Relaxed surfaces of Ca8Ga12O27 (Cmm2)

Miller indices refer to the conventional cell with roughly a = 12.9 Å, b = 12.8 Å, c = 9.0 Å. A slab's termination, or an adsorbate's site, needn't be the most stable one. Unless it was free, the lattice is the bulk crystal's, which may come from another functional.

A (130) slab (24 Ca, 36 Ga and 81 O atoms), relaxed in r2SCAN with the first 49 atoms held:
141
Lattice="9.037 0 0 0 20.3272 0 0 0 27.1554" pbc="T T F"
Ga 4.528 10.242 11.548
Ga 9.019 0.092 11.569
O 3.262 17.001 11.837
Ca 1.45 6.174 11.889
O 5.739 11.576 11.908
O 3.637 6.533 12.008
O 1.28 12.107 12.072
O 0.887 1.545 12.236
O 8.703 7.505 12.329
O 7.762 16.85 12.325
Ca 3.141 1.497 12.381
Ga 9.019 3.109 12.566
Ga 9.019 13.316 12.56
Ga 2.283 18.376 12.563
Ga 6.765 18.376 12.563
Ca 3.141 14.928 12.745
O 8.703 8.921 12.797
O 7.762 19.903 12.801
O 0.887 14.88 12.89
O 1.28 4.318 13.053
O 3.637 9.892 13.118
O 5.739 4.849 13.217
Ca 1.45 10.251 13.237
O 3.262 19.751 13.289
Ga 4.528 6.183 13.578
Ga 9.019 16.333 13.557
O 7.762 2.79 13.864
O 1.28 17.594 13.886
Ca 5.878 12.481 13.974
O 8.134 12.648 14.029
O 5.739 18.119 14.071
O 3.262 2.62 14.345
O 5.397 7.652 14.26
Ca 7.619 7.603 14.408
Ga 2.283 4.157 14.582
Ga 6.765 4.157 14.582
Ga 4.528 9.237 14.587
O 4.504 14.321 14.582
Ga 4.528 19.405 14.577
Ca 7.619 0.712 14.756
O 3.262 5.694 14.819
O 5.397 0.663 14.904
O 5.739 10.523 15.093
O 8.134 15.993 15.135
Ca 5.878 16.161 15.19
O 7.762 5.525 15.3
O 1.28 11.047 15.278
Ga 4.528 2.131 15.586
Ga 9.019 12.309 15.607
O 3.442 4.546 7.707
Ca 1.369 14.463 8.031
O 3.397 14.783 8.034
O 1.048 9.796 8.083
O 1.514 19.797 8.119
O 4.483 0.614 8.232
Ga 3.324 19.659 8.332
O 7.742 4.359 8.398
Ca 3.052 9.473 8.561
O 8.957 16.2 8.604
Ca 3.565 2.653 8.704
Ga 2.684 5.721 8.701
Ga 0.572 0.795 8.854
O 1.195 2.449 8.887
Ga 7.098 5.949 8.905
O 7.716 7.544 8.948
Ga 0.205 11.06 8.91
O 1.19 12.557 9.139
O 3.533 18.097 9.11
O 3.236 7.353 9.232
O 5.992 13.354 9.19
Ga 4.497 14.407 9.371
Ga 0.108 3.892 9.451
Ca 1.342 17.674 9.519
O 1.357 5.199 9.836
O 7.729 10.943 9.837
O 0.664 15.631 9.802
O 8.206 0.391 9.883
Ca 5.893 0.417 10.035
O 5.6 5.717 9.979
O 5.342 15.907 10.141
O 3.205 10.739 10.35
Ca 7.495 15.496 10.336
Ga 4.569 7.135 10.539
Ga 6.683 12.349 10.51
Ga 4.528 17.43 10.546
Ga 2.351 12.379 10.589
O 4.612 2.153 10.74
Ca 7.601 8.825 10.676
O 5.332 8.765 10.776
O 3.474 13.763 10.861
O 8.204 3.638 11.032
O 5.705 18.759 11.071
Ca 5.96 3.896 11.228
O 1.29 19.184 11.202
O 7.655 13.606 11.433
O 3.194 8.959 15.799
O 0.541 0.381 15.949
Ca 1.406 18.581 15.878
O 5.81 3.413 15.991
O 1.264 3.805 16.066
O 3.667 18.899 16.106
O 7.963 8.883 16.161
Ca 3.124 13.59 16.285
O 0.843 13.766 16.363
Ga 0.068 5.092 16.544
Ga 6.831 10.23 16.535
O 8.543 19.772 16.494
Ga 0.034 15.379 16.585
Ga 2.124 10.167 16.697
O 0.843 6.677 16.788
Ca 3.031 6.972 16.762
O 7.7 11.844 16.828
Ca 1.479 1.943 17.243
O 1.157 16.714 17.172
O 5.925 17.388 17.19
O 3.724 1.823 17.269
O 3.185 11.556 17.416
Ca 6.244 5.39 17.509
Ga 8.897 8.063 17.569
O 3.68 15.079 17.702
Ga 4.646 18.642 17.66
O 7.726 15.142 17.881
O 8.241 4.338 18.004
O 1.227 9.229 17.968
O 5.713 9.943 18.005
Ga 2.766 16.502 18.036
O 4.618 6.569 18.182
Ga 5.105 1.448 18.326
Ga 4.703 11.426 18.332
Ga 7.096 16.747 18.413
O 5.644 20.088 18.351
O 7.555 7.231 18.468
Ca 7.496 13.076 18.632
Ga 7.813 2.796 18.726
O 3.311 18.048 18.745
Ca 7.916 19.752 18.723
O 8.947 1.471 18.822
O 6.064 2.708 19.13
Ca 5.734 8.061 19.155
O 5.572 12.562 19.304
O 7.75 17.81 19.597

A (010) slab (32 Ca, 48 Ga and 108 O atoms), relaxed in r2SCAN with the first 70 atoms held:
188
Lattice="9.037 0 0 0 25.7336 0 0 0 27.7789" pbc="T T F"
Ca 7.619 6.433 11.947
Ca 7.619 19.3 11.947
Ca 3.141 0 11.955
Ca 3.141 12.867 11.955
O 0.887 0 12.108
O 5.397 6.433 12.102
O 0.887 12.867 12.108
O 5.397 19.3 12.102
O 1.28 2.89 12.202
O 5.739 3.446 12.212
O 5.739 9.421 12.212
O 1.28 9.977 12.202
O 1.28 15.757 12.202
O 5.739 16.312 12.212
O 5.739 22.288 12.212
O 1.28 22.844 12.202
Ga 9.019 1.589 12.285
Ga 4.528 4.825 12.289
Ga 4.528 8.041 12.289
Ga 9.019 11.278 12.285
Ga 9.019 14.455 12.285
Ga 4.528 17.692 12.289
Ga 4.528 20.908 12.289
Ga 9.019 24.145 12.285
O 4.504 0 13.889
O 8.134 1.762 13.889
Ca 5.878 1.938 13.889
Ca 1.45 4.287 13.889
O 3.637 4.665 13.889
O 8.703 5.688 13.889
O 8.703 7.179 13.889
O 3.637 8.202 13.889
Ca 1.45 8.58 13.889
Ca 5.878 10.929 13.889
O 8.134 11.105 13.889
O 4.504 12.867 13.889
O 8.134 14.628 13.889
Ca 5.878 14.804 13.889
Ca 1.45 17.153 13.889
O 3.637 17.532 13.889
O 8.703 18.555 13.889
O 8.703 20.046 13.889
O 3.637 21.069 13.889
Ca 1.45 21.447 13.889
Ca 5.878 23.796 13.889
O 8.134 23.972 13.889
Ga 9.019 1.589 15.494
Ga 4.528 4.825 15.49
Ga 4.528 8.041 15.49
Ga 9.019 11.278 15.494
Ga 9.019 14.455 15.494
Ga 4.528 17.692 15.49
Ga 4.528 20.908 15.49
Ga 9.019 24.145 15.494
O 1.28 2.89 15.577
O 5.739 3.446 15.566
O 5.739 9.421 15.566
O 1.28 9.977 15.577
O 1.28 15.757 15.577
O 5.739 16.312 15.566
O 5.739 22.288 15.566
O 1.28 22.844 15.577
O 0.887 0 15.671
O 5.397 6.433 15.677
O 0.887 12.867 15.671
O 5.397 19.3 15.677
Ca 3.141 0 15.824
Ca 7.619 6.433 15.832
Ca 3.141 12.867 15.824
Ca 7.619 19.3 15.832
Ca 1.498 9.7 7.158
O 8.794 0.909 7.437
O 8.621 8.487 7.417
O 3.294 10.789 7.436
O 3.84 2.492 7.502
Ca 1.648 2.112 7.635
Ca 5.533 4.24 7.628
O 7.601 5.241 7.866
Ca 6.632 7.284 7.925
O 4.718 6.228 8.024
O 0.688 0.268 8.384
O 5.166 12.997 8.711
Ga 4.317 11.224 8.8
O 5.314 -0.001 8.911
Ga 4.503 1.722 8.99
O 1.19 3.674 9.145
Ga 8.864 4.969 9.137
Ga 0.041 8.144 9.149
O 5.991 10.485 9.115
O 1.398 16.386 9.122
O 0.839 19.276 9.113
O 1.517 22.05 9.119
O 6.032 2.721 9.22
O 5.726 15.979 9.173
O 5.692 22.654 9.188
Ca 7.678 0.28 9.273
O 1.24 9.534 9.326
Ga 4.654 14.573 9.265
Ga 4.737 24.139 9.334
Ga 0.183 17.612 9.419
Ga 0.19 20.962 9.43
Ca 3.119 6.387 9.511
O 0.812 6.527 9.522
Ca 7.223 12.484 9.464
Ca 3.087 19.372 9.589
O 7.498 8.101 10.183
O 3.238 1.679 10.359
O 7.775 20.97 10.425
O 3.45 11.252 10.479
O 3.356 14.6 10.497
O 7.815 17.57 10.492
O 3.378 24.025 10.503
Ga 2.205 3.23 10.639
Ga 6.643 9.674 10.633
O 7.934 4.635 10.715
Ga 2.375 9.762 10.72
Ga 6.756 16.036 10.687
Ga 2.296 16.061 10.695
Ga 6.756 22.544 10.675
Ga 2.309 22.577 10.697
Ga 6.844 3.186 10.781
O 3.313 8.202 10.929
O 7.711 14.483 10.928
O 7.788 24.017 10.901
O 3.251 4.701 10.98
O 3.188 17.669 11.003
O 7.68 1.57 11.081
O 7.702 11.16 11.059
O 3.176 20.955 11.051
O 7.68 1.57 16.698
O 7.702 11.16 16.72
O 3.176 20.955 16.728
O 3.251 4.701 16.799
O 3.313 8.202 16.85
O 3.188 17.669 16.776
O 7.711 14.483 16.851
O 7.788 24.017 16.878
Ga 6.844 3.186 16.998
Ga 2.205 3.23 17.14
O 7.934 4.635 17.064
Ga 6.643 9.674 17.146
Ga 2.375 9.762 17.059
Ga 6.756 16.036 17.092
Ga 2.296 16.061 17.084
Ga 6.756 22.544 17.104
Ga 2.309 22.577 17.082
O 3.45 11.252 17.3
O 3.356 14.6 17.282
O 7.815 17.57 17.287
O 3.378 24.025 17.276
O 3.238 1.679 17.42
O 7.775 20.97 17.354
O 7.498 8.101 17.595
Ca 3.087 19.372 18.19
Ca 3.119 6.387 18.268
O 0.812 6.527 18.256
Ca 7.223 12.484 18.314
Ga 0.19 20.962 18.349
Ga 0.183 17.612 18.359
Ga 4.737 24.139 18.445
Ca 7.678 0.28 18.506
O 1.24 9.534 18.453
Ga 4.654 14.573 18.514
O 6.032 2.721 18.559
O 1.19 3.674 18.634
Ga 8.864 4.969 18.642
Ga 0.041 8.144 18.63
O 5.726 15.979 18.606
O 5.692 22.654 18.591
O 5.991 10.485 18.664
O 1.398 16.386 18.657
O 0.839 19.276 18.666
O 1.517 22.05 18.66
Ga 4.503 1.722 18.789
O 5.314 -0.001 18.868
Ga 4.317 11.224 18.979
O 5.166 12.997 19.068
O 0.688 0.268 19.395
O 4.718 6.228 19.755
O 7.601 5.241 19.913
Ca 6.632 7.284 19.854
Ca 1.648 2.112 20.144
Ca 5.533 4.24 20.151
O 8.794 0.909 20.342
O 3.84 2.492 20.277
O 3.294 10.789 20.343
O 8.621 8.487 20.362
Ca 1.498 9.7 20.621
